Relaxed structures: amorphous Si84B16 oxynitride with 59% N

A learned potential made each cell by melting and quenching, and DFT then relaxed it at 0 K.

A cell of the glass, with its volume free (B6N34O24Si33), relaxed in r2SCAN+rVV10:
97
Lattice="10.3773 0 0 0 10.3773 0 0 0 10.3773" pbc="T T T"
N 7.693 0.538 0.235
N 3.869 3.406 0.178
Si 9.23 10.254 0.152
Si 3.878 1.694 0.332
O 3.281 6.846 0.319
N 5.416 1.068 0.593
O 5.429 5.421 0.563
Si 5.41 3.829 0.809
O 7.342 6.923 1.148
O 1.388 8.903 1.139
Si 2.84 9.628 1.125
O 0.935 5.123 1.19
Si 8.899 7.232 1.195
N 9.143 8.867 1.182
N 2.701 0.952 1.296
Si 1.147 1.7 1.3
N 10.244 0.636 1.357
Si 6.578 0.402 1.645
Si 3.481 6.458 1.921
Si 0.115 9.463 2.013
O 6.105 9.366 2.325
O 3.57 4.911 2.376
O 0.969 2.752 2.503
N 5.599 3.359 2.455
O 9.656 6.636 2.494
O 4.876 7.045 2.539
Si 0.68 5.828 2.647
N 3.399 9.075 2.681
N 2.039 6.838 2.854
N 7.052 1.324 3.027
B 6.761 2.779 3.19
Si 4.966 8.545 3.186
Si 4.377 4.048 3.484
Si 2.078 8.349 3.597
N 0.514 9.132 3.62
Si 1.322 3.306 3.989
N 0.508 4.834 4.044
O 7.372 3.662 4.067
N 3.049 3.243 4.186
Si 7.677 0.411 4.411
B 6.807 4.937 4.542
O 9.114 1.178 4.556
N 8.114 9.061 4.62
N 7.395 6.156 4.716
N 3.227 0.415 4.796
N 5.288 4.614 4.89
N 5.354 8.366 4.861
Si 9.813 8.862 4.981
Si 6.998 7.711 5.166
Si 2.954 1.948 5.285
N 1.162 2.204 5.347
N 2.507 8.376 5.34
B 2.889 9.693 5.338
O 10.101 7.272 5.351
Si 0.271 5.736 5.511
O 6.573 0.755 5.556
Si 10.123 1.321 5.833
N 4.388 2.231 6.303
Si 4.923 3.838 6.317
N 1.842 5.896 6.338
N 10.258 10.007 6.267
Si 5.088 8.404 6.657
Si 5.58 0.986 6.814
N 10.078 4.737 6.805
Si 2.317 7.452 6.817
O 6.644 7.902 6.831
N 9.224 2.244 7.001
B 9.077 3.726 7.016
N 4.678 9.979 7.289
N 7.618 3.739 7.374
B 7.821 2.281 7.455
Si 1.236 4.972 7.636
N 3.817 7.552 7.686
O 1.112 8.13 7.717
Si 0.548 9.643 7.798
O 1.931 0.147 7.855
N 6.767 1.412 8.021
N 4.919 4.224 7.974
N 2.006 3.571 8.284
Si 3.44 0.017 8.475
Si 6.602 4.316 8.622
Si 3.645 3.271 8.825
N 3.822 1.567 8.973
O 7.091 5.8 9.028
O 1.313 5.953 8.964
O 9.931 9.993 9.058
B 0.996 3.188 9.272
O 10.238 3.998 9.457
Si 3.947 7.761 9.473
O 5.551 7.759 9.749
Si 6.61 1.559 9.763
N 3.428 9.344 9.867
N 6.614 3.281 10.018
O 1.16 2.203 10.135
Si 0.301 5.449 10.115
O 9.497 6.501 10.248
Si 6.401 6.521 10.307

A cell of the glass, with its volume free (B7N35O24Si33), relaxed in r2SCAN+rVV10:
99
Lattice="10.7612 0 0 0 10.7612 0 0 0 10.7612" pbc="T T T"
Si 9.892 10.473 0.029
N 8.855 3.914 0.188
N 3.124 7.069 0.227
N 10.051 1.391 0.318
O 5.233 8.771 0.309
Si 2.11 3.352 0.529
B 2.321 6.006 0.838
O 6.509 0.71 1.017
Si 4.553 7.543 1.11
O 3.496 2.962 1.286
O 5.686 6.391 1.286
N 10.19 9.69 1.541
N 8.509 6.896 1.579
N 0.896 3.454 1.715
Si 10.628 2.05 1.812
Si 8.792 4.035 1.827
Si 9.084 8.472 2.047
N 1.622 5.98 2.131
B 0.623 4.814 2.183
Si 7.028 6.272 2.187
B 9.641 6.422 2.407
Si 5.942 0.831 2.525
N 7.296 4.605 2.498
N 10.026 5.076 2.502
O 7.635 9.104 2.531
N 9.199 2.525 2.635
O 4.298 8.017 2.645
N 1.948 8.987 2.613
O 4.625 10.599 2.599
N 0.722 0.977 2.825
Si 0.595 10.044 2.808
Si 3.762 2.754 2.868
N 5.43 2.467 3.023
N 10.297 7.549 2.992
Si 3.583 9.407 3.131
Si 1.264 7.406 3.204
O 2.913 1.522 3.506
Si 6.424 3.709 3.626
N 7.193 0.718 3.742
N 6.809 6.992 3.788
B 1.583 1.617 3.853
Si 8.547 1.719 3.932
O 3.272 3.944 3.859
Si 7.039 8.635 3.998
N 0.345 9.762 4.542
O 7.689 3.039 4.636
O 5.833 4.742 4.757
N 3.305 9.604 4.818
N 5.786 9.5 4.866
N 1.648 7.449 5.009
N 8.224 9.347 5.037
N 1.288 2.372 5.081
N 9.506 1.07 5.186
Si 6.816 6.039 5.156
Si 7.039 10.594 5.229
Si 2.63 3.55 5.337
Si 1.718 9.164 5.403
Si 9.675 10.083 5.393
O 8.298 5.414 5.459
B 4.529 9.766 5.558
O 1.974 4.968 5.759
Si 8.264 3.905 5.999
Si 10.625 2.068 6.103
Si 2.385 6.456 6.193
O 3.976 6.755 6.246
O 9.738 3.431 6.342
N 3.909 3.021 6.367
O 6.447 6.765 6.546
O 6.981 0.604 6.628
N 4.525 10.296 6.918
O 7.044 3.643 6.991
O 9.782 9.814 6.994
N 1.616 9.698 7.059
Si 5.427 3.497 7.238
B 3.854 2.027 7.429
Si 5.11 6.491 7.42
Si 5.796 0.468 7.747
N 0.202 1.405 7.689
Si 3.035 10.3 7.835
O 5.043 4.932 7.883
Si 0.212 10.419 7.878
N 2.798 1.248 7.996
N 5.184 2.023 8.042
N 2.151 6.458 8.096
N 1.497 3.864 8.173
B 1.8 5.11 8.324
Si 1.504 2.242 8.549
N 4.862 7.428 8.776
Si 3.134 7.467 9.245
N 3.255 9.248 9.187
N 6.043 10.307 9.161
N 7.76 1.594 9.456
Si 4.997 9.023 9.48
O 0.053 10.066 9.468
O 1.73 2.243 10.186
Si 7.143 0.298 10.288
Si 8.821 2.409 10.366
O 8.354 9.954 10.567
O 2.24 4.89 10.757

A cell of the glass, with its volume free (B6N36O25Si35), relaxed in r2SCAN+rVV10:
102
Lattice="10.5899 0 0 0 10.5899 0 0 0 10.5899" pbc="T T T"
N 9.462 6.801 0.148
N 3.975 6.447 0.24
Si 3.154 9.973 0.192
Si 5.86 1.292 0.428
Si 10.297 5.348 0.429
O 7.154 0.282 0.557
N 4.403 0.363 0.649
N 0.99 2.834 0.582
O 7.995 2.827 0.575
Si 8.616 10.186 0.553
O 9.803 0.683 0.703
Si 0.74 1.133 0.865
Si 8.328 7.228 1.314
O 2.317 9.267 1.342
Si 5.052 6.145 1.498
N 6.705 6.778 1.548
N 8.587 8.923 1.619
N 1 5.277 1.667
B 1.144 3.791 1.77
N 9.268 4.732 1.774
O 4.877 4.563 1.868
B 4.422 0.794 2.043
N 5.371 1.913 2.034
Si 8.432 3.306 2.087
N 1.085 0.628 2.472
B 6.213 7.487 2.743
Si 5.53 3.41 2.848
O 9.208 7.009 2.803
N 4.786 7.155 2.845
Si 2.216 9.919 2.844
O 7.105 3.749 2.898
Si 10.285 5.652 2.872
O 1.213 3.214 3.028
N 3.735 0.107 3.08
N 9.307 2.37 3.339
Si 8.688 8.692 3.32
Si 0.42 1.82 3.532
N 7.008 8.28 3.614
N 2.147 8.452 3.739
Si 3.665 7.545 4.057
N 9.66 9.51 4.3
O 5.716 0.058 4.415
B 4.346 0.395 4.388
N 5.007 3.524 4.527
N 0.108 5.971 4.485
Si 1.293 7.307 4.722
Si 6.082 9.114 4.737
N 2.728 6.336 4.827
O 4.644 8.398 5.026
Si 8.875 2.564 5.056
N 0.589 1.211 5.182
N 3.637 1.006 5.401
Si 9.822 0.025 5.519
Si 3.855 2.59 5.479
O 7.547 3.364 5.457
O 8.582 1.091 5.656
N 2.419 3.455 5.783
N 10.164 3.468 5.837
Si 6.101 3.865 5.837
Si 2.587 5.159 6.047
Si 10.286 5.161 5.984
O 0.88 8.11 6.04
O 7.021 9.082 6.044
Si 0.977 2.573 6.272
O 8.949 5.666 6.675
N 6.326 5.233 6.823
O 4.985 2.931 6.919
O 3.918 5.382 6.905
N 1.123 5.458 6.92
O 6.027 0.758 7.1
N 9.883 10.018 7.166
Si 6.327 9.776 7.295
Si 0.556 8.893 7.399
O 4.909 9.009 7.505
B 5.102 5.302 7.556
N 1.932 9.892 7.723
Si 7.764 5.56 7.821
Si 5.188 1.69 8.107
N 1.209 2.281 8.111
Si 3.593 9.621 8.159
Si 8.804 10.585 8.396
N 3.763 0.776 8.481
Si 2.047 0.855 8.475
Si 1.024 6.186 8.459
N 0.123 7.641 8.495
O 7.352 9.814 8.484
N 7.792 7.013 8.615
N 8.796 1.552 8.84
O 7.914 4.173 8.766
O 5.08 5.123 8.905
N 2.603 6.518 8.975
Si 9.161 7.633 9.248
N 6.05 2.16 9.522
Si 7.793 2.7 9.481
Si 1.279 3.43 9.516
N 0.348 4.884 9.481
O 2.887 3.838 9.604
Si 3.623 5.281 9.612
N 3.487 8.796 9.664
O 9.21 9.4 9.725
B 3.313 7.388 9.907
O 1.77 0.466 10.213

A cell of the glass, with its volume free (B7N35O24Si33), relaxed in r2SCAN+rVV10:
99
Lattice="10.3348 0 0 0 10.3348 0 0 0 10.3348" pbc="T T T"
Si 1.517 4.925 -0.001
Si 6.113 2.55 0.385
O 4.516 2.656 0.437
N 0.763 9.34 0.39
O 8.464 0.039 0.701
N 8.01 5.935 0.748
N 2.304 1.382 0.823
O 2.614 4.173 0.839
Si 7.339 7.528 0.927
N 0.289 5.255 1.159
Si 3.196 2.761 1.365
O 4.129 7.4 1.398
Si 4.103 9.063 1.412
Si 9.664 9.53 1.361
N 8.928 8.025 1.554
Si 1.635 10.304 1.603
Si 9.34 6.348 1.786
N 5.78 9.709 1.778
N 6.621 1.918 1.898
B 0.081 4.046 1.879
B 5.673 0.783 2.008
B 5.053 6.644 2.118
O 4.425 1.126 2.44
N 10.15 2.922 2.405
N 6.339 7.33 2.355
N 2.802 9.408 2.532
N 0.198 0.167 2.556
N 4.853 5.392 2.791
N 3.352 3.219 3.012
Si 6.213 8.832 3.259
Si 9.981 1.574 3.416
B 3.964 4.424 3.42
Si 7.111 2.298 3.482
N 9.451 6.035 3.502
O 7.743 3.786 3.573
Si 4.141 1.946 3.846
N 8.356 1.181 3.956
Si 3.287 9.726 4.169
N 4.999 9.466 4.315
Si 8.399 4.962 4.449
O 3.013 0.973 4.51
N 5.709 2.186 4.478
O 1.748 5.424 4.503
Si 5.417 5.638 4.451
N 7.48 8.773 4.48
O 0.43 2.054 4.799
Si 0.26 5.999 4.835
O 4.814 7.073 4.797
N 4.191 4.533 4.913
N 7.017 5.847 4.976
Si 8.031 10.301 5.165
N 9.75 4.611 5.52
Si 7.176 7.446 5.642
N 3.017 8.769 5.6
Si 2.764 4.938 5.72
Si 4.729 8.44 5.693
N 0.551 7.401 5.867
Si 0.332 3.192 5.967
N 9.433 9.907 6.137
O 6.974 0.696 6.176
Si 5.955 1.998 6.201
O 4.441 1.515 6.65
N 1.967 3.649 6.604
O 8.461 7.261 6.56
Si 2.081 7.735 6.556
O 2.861 6.284 6.66
Si 9.673 8.273 6.725
N 5.985 7.995 6.811
N 6.362 3.297 7.089
N 9.881 2.403 7.287
Si 9.678 0.685 7.443
B 3.993 0.843 7.725
O 4.345 9.84 7.833
Si 2.727 3.255 8.157
N 2.07 8.43 8.161
O 0.644 0.285 8.334
Si 5.8 4.242 8.293
O 8.406 0.309 8.375
N 6.693 5.773 8.414
Si 6.027 7.3 8.443
O 9.87 8.285 8.36
N 3.972 4.527 8.473
N 3.162 1.568 8.69
Si 9.827 3.212 8.786
N 4.339 7.18 8.847
Si 3.596 8.744 8.827
B 3.541 5.921 8.87
O 9.161 4.665 8.951
Si 0.772 9.131 9.019
O 1.163 3.648 9.175
O 2.244 6.042 9.445
Si 7.714 5.101 9.645
Si 8.095 0.963 9.787
O 6.51 1.265 9.774
O 6.737 8.042 9.796
O 9.136 2.251 9.883
N 6.588 3.873 9.871
B 3.027 0.85 9.997
N 3.544 9.758 10.231

A cell of the glass, with its volume free (B6N34O24Si33), relaxed in r2SCAN+rVV10:
97
Lattice="10.2476 0 0 0 10.2476 0 0 0 10.2476" pbc="T T T"
Si 7.385 1.09 0.341
O 5.423 5.561 0.326
Si 6.191 7.085 0.301
Si 1.682 0.144 0.481
O 9.213 8.619 0.516
O 2.897 9.3 0.522
Si 3.348 2.912 0.642
N 2.64 4.606 0.597
O 0.037 2.21 0.75
O 6.121 1.748 1.1
Si 9.006 5.019 1.402
B 9.869 1.145 1.515
O 8.254 6.404 1.577
N 6.749 8.187 1.59
O 7.881 3.86 1.747
N 8.423 1.072 1.772
N 0.718 0.285 1.939
Si 8.493 8.008 1.865
Si 1.787 4.852 2.095
N 3.871 2.451 2.292
N 0.178 5.351 2.312
Si 5.38 1.623 2.533
Si 7.97 2.527 2.706
O 1.642 3.243 2.718
O 5.234 0.052 2.811
Si 5.796 8.782 2.837
B 2.737 2.422 3.134
O 4.423 7.915 3.139
N 9.369 8.472 3.184
Si 0.313 9.578 3.377
N 9.311 2.997 3.631
B 0.603 5.821 3.644
N 2.097 5.753 3.56
N 6.485 2.29 3.681
Si 0.635 2.382 4.138
O 2.261 1.773 4.22
O 1.656 9.118 4.218
O 10.174 0.779 4.364
N 6.473 8.331 4.423
Si 4.92 7.717 4.71
O 10.157 5.946 4.823
Si 2.994 5.803 5.033
N 4.739 6.044 4.99
N 7.742 4.966 5.132
Si 8.839 3.555 5.192
O 8.179 10.088 5.391
Si 6.285 2.246 5.466
Si 2.48 8.759 5.568
N 0.317 3.132 5.674
Si 6.046 5.151 5.736
N 4.173 8.906 5.705
Si 9.141 1.017 5.799
O 2.797 4.406 5.815
Si 8.87 6.112 5.814
Si 7.344 8.792 5.779
O 5.363 1.037 6.043
N 7.972 2.302 5.971
N 2.291 7.076 5.956
N 5.373 3.598 6.112
N 8.489 7.676 6.272
Si 3.776 3.752 6.93
O 2.111 9.677 6.864
Si 4.953 9.923 6.886
N 0.075 0.885 7.007
O 6.378 6.108 7.026
Si 0.986 2.399 7.125
N 6.477 9.232 7.258
N 2.788 2.382 7.437
B 9.2 8.167 7.424
N 8.986 5.483 7.479
N 0.362 8.081 7.535
Si 1.712 7.073 7.574
Si 0.735 9.757 7.739
Si 7.427 5.694 8.215
N 4.062 4.877 8.27
N 1.393 5.554 8.281
N 0.189 3.149 8.392
N 8.674 9.083 8.41
B 7.29 9.5 8.438
N 4.105 10.204 8.426
Si 10.166 4.835 8.519
Si 3.548 1.577 8.826
O 6.79 4.291 8.765
N 2.861 7.384 8.861
Si 2.82 5.61 9.239
Si 5.295 4.365 9.381
O 7.315 6.83 9.37
O 8.141 2.061 9.528
Si 3.73 8.754 9.462
N 0.587 9.92 9.458
B 9.57 9.188 9.616
O 6.875 10.155 9.598
N 4.566 2.818 9.685
Si 9.5 2.897 9.756
O 5.085 8.079 9.944
N 9.425 4.605 10.059
N 2.498 1.571 10.207

A cell of the glass, with its volume free (B6N34O24Si33), relaxed in r2SCAN+rVV10:
97
Lattice="10.2865 0 0 0 10.2865 0 0 0 10.2865" pbc="T T T"
Si 9.274 8.957 0
N 5.555 0.632 0.313
B 7.009 0.239 0.548
O 6.106 8.005 0.821
B 9.26 4.37 0.919
O 1.74 2.885 1.018
O 5.923 3.242 0.995
Si 1.595 8.972 1.026
Si 2.946 3.99 1.109
O 2.056 0.287 1.183
N 2.324 5.566 1.355
Si 3.423 6.868 1.368
O 10.049 5.272 1.538
N 10.141 9.085 1.5
Si 5.886 1.721 1.583
N 7.458 1.003 1.703
N 8.496 3.536 1.831
Si 1.502 1.574 1.969
O 7.503 6.028 2.11
Si 6.302 7.135 2.145
N 2.64 8.147 2.176
N 4.823 6.308 2.297
Si 8.639 1.96 2.395
N 10.169 1.318 2.452
Si 1.029 5.574 2.481
N 3.701 3.716 2.659
Si 7.748 4.663 2.932
Si 10.122 9.934 2.967
O 5.388 1.604 3.137
Si 4.744 4.925 3.243
O 6.726 8.125 3.329
O 2.215 1.804 3.435
O 1.248 4.289 3.498
N 0.633 6.866 3.535
N 6.256 4.153 3.572
Si 1.96 8.1 3.749
O 1.138 9.512 3.844
Si 2.498 3.345 3.851
O 8.982 9.961 4.095
Si 6.133 2.58 4.207
N 8.765 4.813 4.282
N 7.87 2.119 4.391
Si 9.648 6.287 4.616
N 4.038 5.289 4.738
Si 6.925 8.165 4.931
N 3.041 8 5.068
Si 8.148 0.459 5.222
N 8.511 7.399 5.325
O 6.849 9.775 5.286
O 0.072 2.861 5.42
Si 8.827 3.445 5.366
N 5.113 2.679 5.587
O 5.619 7.477 5.634
N 2.779 3.163 5.739
B 3.818 2.023 5.761
O 0.247 5.599 5.777
Si 4.109 6.686 5.765
O 3.512 0.765 6.037
Si 4.468 4.255 6.023
B 2.449 7.999 6.412
Si 1.193 2.936 6.609
N 8.68 0.912 6.756
N 2.593 6.605 6.895
N 8.19 3.476 7.005
N 5 5.448 7.046
Si 1.066 5.886 7.149
Si 8.758 7.301 7.057
N 2.036 9.083 7.254
Si 2.595 0.388 7.364
N 1.192 1.414 7.408
O 8.101 8.691 7.484
O 7.711 6.138 7.568
Si 7.394 1.902 7.729
N 0.716 4.185 7.749
N 0.079 7.182 7.694
N 6.382 0.393 7.945
Si 9.92 0.823 7.959
Si 6.154 6.166 8.102
Si 9.36 3.762 8.314
Si 0.986 8.475 8.525
Si 6.978 9.167 8.516
O 3.636 0.806 8.578
N 5.942 2.657 8.629
N 5.889 7.814 8.683
O 9.158 2.123 8.856
N 10.157 9.749 8.929
Si 5.203 1.086 8.96
O 6.143 5.262 9.489
Si 5.504 3.815 9.801
N 9.054 4.68 9.757
B 9.014 6.096 9.807
N 1.692 8.1 9.943
N 8.911 7.342 10.02
B 5.334 7.666 10.016
N 7.746 9.699 10
O 3.873 3.91 10.058
O 4.108 7.136 10.199
